Relaxed point defects in Zr2Si (I4/mcm)

Each is one defect in a periodic cell, named by the atoms that it adds and removes. Nearby atoms may have rearranged, and its site needn't be the most stable one. Unless it was free, the lattice is the bulk crystal's, which may come from another functional.

One interstitial O atom (OSi6Zr12), relaxed in r2SCAN with the lattice free:
19
Lattice="0 -6.6942 0 6.6942 -6.6942 0 -16.7354 16.7354 7.9735" pbc="T T T"
Si 3.486 -10.016 1.28
Si 0.139 -6.669 1.28
O 3.486 -6.669 1.28
Zr -0.888 -2.295 2.636
Zr -4.311 -1.078 2.646
Zr -2.104 1.128 2.646
Zr -5.528 2.345 2.636
Si -3.208 -3.322 3.94
Si -6.555 0.025 3.94
Zr -8.854 5.671 5.234
Zr -10.95 7.767 5.234
Zr -7.603 2.324 5.299
Zr -5.507 4.42 5.299
Si -9.902 3.372 6.594
Si -13.249 6.719 6.594
Zr -10.929 5.692 7.898
Zr -12.146 8.963 7.888
Zr -14.353 11.17 7.888
Zr -15.569 14.441 7.898
